Relaxed structures: P63/mmc BN(0001) on I-42d CuInS2(110)

15 cells of BN(0001) on 2 of CuInS2(110), with [4-510] along [1-11]; the film is strained by +4.3% and +1.7% in the plane and +0.4% along its normal. The learned potential PET-MAD placed the film on the substrate, for up to three pairs of terminations. DFT then relaxed up to 6 Å on each side of the interface, with the rest of the substrate held and the rest of the film rigid, and the same atoms of each slab alone.

The interface (90 B, 24 Cu, 24 In, 90 N and 48 S atoms), relaxed in r2SCAN+rVV10:
276
Lattice="6.7768 0 0 2.1414 12.7362 0 0 0 56" pbc="T T F"
S 1.046 3.769 7.145
S 5.505 10.137 7.145
S 5.702 0.843 7.269
S 3.384 7.211 7.269
Cu 5.923 2.984 7.945
In 1.35 5.997 7.878
Cu 3.605 9.352 7.945
In 5.809 12.365 7.878
Cu 2.058 3.312 9.127
Cu 6.517 9.68 9.127
S 4.342 3.916 9.214
S 2.024 10.284 9.214
In 0.067 0.03 9.294
In 4.526 6.399 9.294
S 2.329 0.976 9.434
S 6.788 7.344 9.434
S 1.138 4.064 11.12
S 5.597 10.432 11.12
Cu 3.407 -0.001 11.229
In 5.593 3.179 11.229
Cu 1.089 6.367 11.229
In 3.276 9.547 11.229
S 5.591 0.704 11.354
S 3.273 7.072 11.354
S 2.187 0.704 13.066
S 6.646 7.072 13.066
Cu 0 0 13.179
In 2.23 3.184 13.179
Cu 4.459 6.368 13.179
In 6.689 9.552 13.179
S 4.546 4.072 13.292
S 2.228 10.441 13.292
S 5.705 0.888 15.009
S 3.387 7.257 15.009
In 3.388 0 15.122
Cu 5.618 3.184 15.122
In 1.071 6.368 15.122
Cu 3.3 9.552 15.122
S 1.028 3.888 15.235
S 5.487 10.256 15.235
S 4.416 3.888 16.953
S 2.099 10.256 16.953
In 0 0 17.066
Cu 2.23 3.184 17.066
In 4.459 6.368 17.066
Cu 6.689 9.552 17.066
S 2.316 0.888 17.179
S 6.775 7.257 17.179
S 1.157 4.072 18.896
S 5.617 10.441 18.896
Cu 3.388 0 19.009
In 5.618 3.184 19.009
Cu 1.071 6.368 19.009
In 3.3 9.552 19.009
S 5.575 0.704 19.122
S 3.257 7.072 19.122
S 2.187 0.704 20.84
S 6.646 7.072 20.84
Cu 0 0 20.953
In 2.23 3.184 20.953
Cu 4.459 6.368 20.953
In 6.689 9.552 20.953
S 4.546 4.072 21.066
S 2.228 10.441 21.066
S 5.705 0.888 22.784
S 3.387 7.257 22.784
In 3.388 0 22.896
Cu 5.618 3.184 22.896
In 1.071 6.368 22.896
Cu 3.3 9.552 22.896
S 1.028 3.888 23.009
S 5.487 10.256 23.009
S 4.426 3.883 24.725
S 2.107 10.252 24.723
In 4.439 6.365 24.848
In 8.901 12.734 24.847
Cu 2.229 3.199 24.858
Cu 6.687 9.565 24.858
S 2.305 0.891 24.965
S 6.761 7.257 24.965
S 1.167 4.147 26.673
S 5.632 10.51 26.678
In 5.66 3.218 26.796
In 3.343 9.581 26.791
Cu 3.263 0.098 26.938
S 5.51 0.734 26.878
Cu 7.716 6.469 26.943
S 3.186 7.101 26.875
Cu 4.724 6.182 28.192
Cu 2.414 12.544 28.189
In 2.475 2.849 28.306
In 6.929 9.222 28.332
S 4.54 4.042 28.835
S 2.23 10.404 28.836
S 2.21 0.566 28.884
S 6.664 6.933 28.889
N 6.336 10.266 32.047
N 4.623 0.081 32.072
B 3.166 0.367 32.079
N 0.248 0.928 32.084
B 5.568 1.215 32.085
N 2.653 1.78 32.1
B 1.193 2.063 32.082
N 5.055 2.623 32.094
B 3.599 2.913 32.094
N 0.676 3.476 32.056
B 5.993 3.762 32.074
N 3.081 4.325 32.078
B 1.621 4.614 32.081
N 5.479 5.173 32.082
B 4.023 5.464 32.076
N 1.102 6.021 32.092
B 6.421 6.311 32.088
N 3.506 6.875 32.066
B 2.046 7.157 32.075
N 5.908 7.723 32.111
B 4.453 8.009 32.083
N 1.536 8.572 32.077
B 6.855 8.853 32.086
N 3.936 9.418 32.077
B 2.48 9.707 32.078
B 4.875 10.555 32.072
N 1.961 11.118 32.097
B 7.281 11.407 32.075
N 4.367 11.965 32.09
B 2.909 12.254 32.091
B 4.613 0.127 35.357
N 3.154 0.41 35.359
B 0.239 0.975 35.358
N 5.559 1.264 35.358
B 2.643 1.822 35.36
N 1.186 2.107 35.36
B 5.041 2.674 35.36
N 3.584 2.957 35.361
B 0.668 3.518 35.36
N 5.988 3.806 35.36
B 3.07 4.367 35.359
N 1.613 4.654 35.358
B 5.473 5.219 35.36
N 4.012 5.504 35.358
B 1.097 6.066 35.359
N 6.415 6.358 35.364
B 3.499 6.916 35.358
N 2.04 7.205 35.359
B 5.897 7.768 35.357
N 4.44 8.053 35.357
B 1.522 8.618 35.356
N 6.839 8.906 35.35
B 3.927 9.464 35.357
N 2.47 9.754 35.356
B 6.323 10.317 35.355
N 4.867 10.601 35.356
B 1.951 11.164 35.356
N 7.27 11.45 35.358
B 4.351 12.011 35.358
N 2.894 12.3 35.36
N 4.615 0.082 38.615
B 3.156 0.37 38.615
N 0.24 0.931 38.615
B 5.558 1.219 38.615
N 2.641 1.78 38.615
B 1.183 2.068 38.615
N 5.043 2.629 38.615
B 3.585 2.917 38.615
N 0.668 3.478 38.615
B 5.986 3.766 38.615
N 3.07 4.327 38.615
B 1.611 4.615 38.615
N 5.471 5.176 38.615
B 4.013 5.464 38.615
N 1.096 6.026 38.615
B 6.415 6.313 38.615
N 3.498 6.875 38.615
B 2.04 7.162 38.615
N 5.899 7.724 38.615
B 4.441 8.011 38.615
N 1.524 8.573 38.615
B 6.843 8.861 38.615
N 3.926 9.422 38.615
B 2.468 9.71 38.615
N 6.328 10.271 38.615
B 4.87 10.559 38.615
N 1.953 11.12 38.615
B 7.271 11.408 38.615
N 4.354 11.969 38.615
B 2.896 12.257 38.615
B 4.614 0.085 41.864
N 3.155 0.373 41.864
B 0.238 0.934 41.864
N 5.557 1.222 41.864
B 2.64 1.783 41.864
N 1.182 2.071 41.864
B 5.042 2.633 41.864
N 3.583 2.92 41.864
B 0.667 3.482 41.864
N 5.985 3.769 41.864
B 3.068 4.331 41.864
N 1.61 4.618 41.864
B 5.47 5.18 41.864
N 4.012 5.467 41.864
B 1.095 6.029 41.864
N 6.413 6.316 41.864
B 3.497 6.878 41.864
N 2.038 7.165 41.864
B 5.898 7.727 41.864
N 4.44 8.014 41.864
B 1.523 8.576 41.864
N 6.842 8.863 41.864
B 3.925 9.425 41.864
N 2.467 9.712 41.864
B 6.327 10.274 41.864
N 4.868 10.562 41.864
B 1.952 11.123 41.864
N 7.27 11.411 41.864
B 4.353 11.972 41.864
N 2.895 12.26 41.864
N 4.616 0.071 45.268
B 3.158 0.359 45.268
N 0.241 0.92 45.268
B 5.56 1.208 45.268
N 2.643 1.77 45.268
B 1.185 2.058 45.268
N 5.045 2.619 45.268
B 3.587 2.907 45.268
N 0.669 3.468 45.268
B 5.988 3.756 45.268
N 3.071 4.317 45.268
B 1.613 4.605 45.268
N 5.473 5.166 45.268
B 4.015 5.454 45.268
N 1.098 6.015 45.268
B 6.416 6.303 45.268
N 3.499 6.864 45.268
B 2.041 7.152 45.268
N 5.901 7.713 45.268
B 4.443 8.001 45.268
N 1.526 8.562 45.268
B 6.845 8.85 45.268
N 3.928 9.411 45.268
B 2.47 9.699 45.268
N 6.329 10.26 45.268
B 4.871 10.548 45.268
N 1.954 11.109 45.268
B 7.273 11.398 45.268
N 4.356 11.959 45.268
B 2.898 12.247 45.268
B 4.624 0.087 48.651
N 3.165 0.375 48.653
B 0.249 0.937 48.651
N 5.567 1.224 48.653
B 2.651 1.786 48.651
N 1.192 2.073 48.653
B 5.052 2.635 48.651
N 3.594 2.922 48.653
B 0.677 3.484 48.651
N 5.995 3.771 48.653
B 3.079 4.333 48.651
N 1.62 4.62 48.653
B 5.481 5.182 48.651
N 4.022 5.469 48.653
B 1.105 6.031 48.651
N 6.424 6.318 48.653
B 3.507 6.88 48.651
N 2.049 7.167 48.653
B 5.909 7.729 48.651
N 4.45 8.016 48.653
B 1.534 8.578 48.651
N 6.852 8.866 48.653
B 3.935 9.427 48.651
N 2.477 9.714 48.653
B 6.337 10.277 48.651
N 4.878 10.564 48.653
B 1.962 11.126 48.651
N 7.28 11.413 48.653
B 4.364 11.975 48.651
N 2.905 12.262 48.653

The strained slab of P63/mmc BN(0001) alone (90 B and 90 N atoms), relaxed in r2SCAN+rVV10:
180
Lattice="6.7768 0 0 2.1414 12.7362 0 0 0 30.24" pbc="T T F"
N 4.616 0.126 6.707
B 3.159 0.413 6.709
N 0.241 0.974 6.707
B 5.56 1.262 6.709
N 2.643 1.824 6.707
B 1.185 2.111 6.709
N 5.044 2.673 6.707
B 3.587 2.961 6.709
N 0.669 3.522 6.707
B 5.988 3.809 6.709
N 3.071 4.372 6.707
B 1.613 4.658 6.709
N 5.473 5.22 6.707
B 4.015 5.508 6.709
N 1.098 6.069 6.707
B 6.417 6.356 6.709
N 3.5 6.919 6.707
B 2.042 7.205 6.709
N 5.902 7.768 6.707
B 4.444 8.055 6.709
N 1.527 8.616 6.707
B 6.846 8.904 6.709
N 3.929 9.466 6.707
B 2.471 9.752 6.709
N 6.33 10.315 6.707
B 4.872 10.602 6.709
N 1.955 11.163 6.707
B 7.274 11.451 6.709
N 4.356 12.013 6.707
B 2.898 12.3 6.709
B 4.606 0.137 10.091
N 3.147 0.424 10.091
B 0.23 0.986 10.091
N 5.549 1.274 10.091
B 2.632 1.835 10.091
N 1.174 2.122 10.091
B 5.034 2.685 10.091
N 3.575 2.972 10.091
B 0.659 3.533 10.091
N 5.977 3.821 10.091
B 3.06 4.383 10.091
N 1.602 4.669 10.091
B 5.462 5.232 10.091
N 4.004 5.519 10.091
B 1.087 6.08 10.091
N 6.405 6.368 10.091
B 3.489 6.93 10.091
N 2.03 7.216 10.091
B 5.891 7.779 10.091
N 4.432 8.066 10.091
B 1.515 8.628 10.091
N 6.834 8.916 10.091
B 3.917 9.477 10.091
N 2.459 9.764 10.091
B 6.319 10.326 10.091
N 4.86 10.613 10.091
B 1.944 11.175 10.091
N 7.262 11.463 10.091
B 4.345 12.024 10.091
N 2.887 12.311 10.091
N 4.605 0.133 13.496
B 3.147 0.421 13.495
N 0.23 0.982 13.496
B 5.548 1.27 13.495
N 2.631 1.831 13.496
B 1.173 2.119 13.495
N 5.033 2.68 13.496
B 3.575 2.968 13.495
N 0.658 3.53 13.496
B 5.976 3.817 13.495
N 3.06 4.379 13.496
B 1.601 4.666 13.495
N 5.461 5.228 13.496
B 4.003 5.515 13.495
N 1.086 6.077 13.496
B 6.405 6.364 13.495
N 3.488 6.926 13.496
B 2.03 7.214 13.495
N 5.89 7.775 13.496
B 4.431 8.063 13.495
N 1.514 8.624 13.496
B 6.833 8.912 13.495
N 3.916 9.473 13.496
B 2.458 9.761 13.495
N 6.318 10.322 13.496
B 4.86 10.61 13.495
N 1.943 11.171 13.496
B 7.261 11.459 13.495
N 4.345 12.02 13.496
B 2.886 12.308 13.495
B 4.604 0.137 16.744
N 3.145 0.424 16.744
B 0.229 0.986 16.744
N 5.547 1.273 16.744
B 2.63 1.835 16.744
N 1.172 2.122 16.744
B 5.032 2.684 16.744
N 3.574 2.971 16.744
B 0.657 3.533 16.744
N 5.975 3.82 16.744
B 3.058 4.382 16.744
N 1.6 4.669 16.744
B 5.46 5.231 16.744
N 4.002 5.518 16.744
B 1.085 6.08 16.744
N 6.404 6.367 16.744
B 3.487 6.929 16.744
N 2.028 7.216 16.744
B 5.888 7.778 16.744
N 4.43 8.066 16.744
B 1.513 8.627 16.744
N 6.832 8.915 16.744
B 3.915 9.476 16.744
N 2.457 9.764 16.744
B 6.317 10.325 16.744
N 4.858 10.613 16.744
B 1.942 11.175 16.744
N 7.26 11.462 16.744
B 4.343 12.024 16.744
N 2.885 12.311 16.744
N 4.606 0.123 20.148
B 3.148 0.411 20.148
N 0.231 0.972 20.148
B 5.55 1.26 20.148
N 2.633 1.821 20.148
B 1.175 2.109 20.148
N 5.035 2.67 20.148
B 3.577 2.958 20.148
N 0.66 3.519 20.148
B 5.978 3.807 20.148
N 3.061 4.368 20.148
B 1.603 4.656 20.148
N 5.463 5.217 20.148
B 4.005 5.505 20.148
N 1.088 6.066 20.148
B 6.407 6.354 20.148
N 3.489 6.915 20.148
B 2.031 7.203 20.148
N 5.891 7.764 20.148
B 4.433 8.052 20.148
N 1.516 8.614 20.148
B 6.835 8.902 20.148
N 3.918 9.463 20.148
B 2.46 9.751 20.148
N 6.319 10.312 20.148
B 4.861 10.6 20.148
N 1.944 11.161 20.148
B 7.263 11.449 20.148
N 4.346 12.01 20.148
B 2.888 12.298 20.148
B 4.614 0.139 23.531
N 3.155 0.426 23.533
B 0.239 0.988 23.531
N 5.557 1.275 23.533
B 2.641 1.837 23.531
N 1.182 2.124 23.533
B 5.042 2.686 23.531
N 3.584 2.973 23.533
B 0.667 3.535 23.531
N 5.986 3.822 23.533
B 3.069 4.384 23.531
N 1.61 4.671 23.533
B 5.471 5.233 23.531
N 4.012 5.52 23.533
B 1.095 6.082 23.531
N 6.414 6.37 23.533
B 3.497 6.931 23.531
N 2.039 7.219 23.533
B 5.899 7.781 23.531
N 4.44 8.068 23.533
B 1.524 8.63 23.531
N 6.842 8.917 23.533
B 3.925 9.479 23.531
N 2.467 9.766 23.533
B 6.327 10.328 23.531
N 4.869 10.615 23.533
B 1.952 11.177 23.531
N 7.27 11.464 23.533
B 4.354 12.026 23.531
N 2.895 12.313 23.533
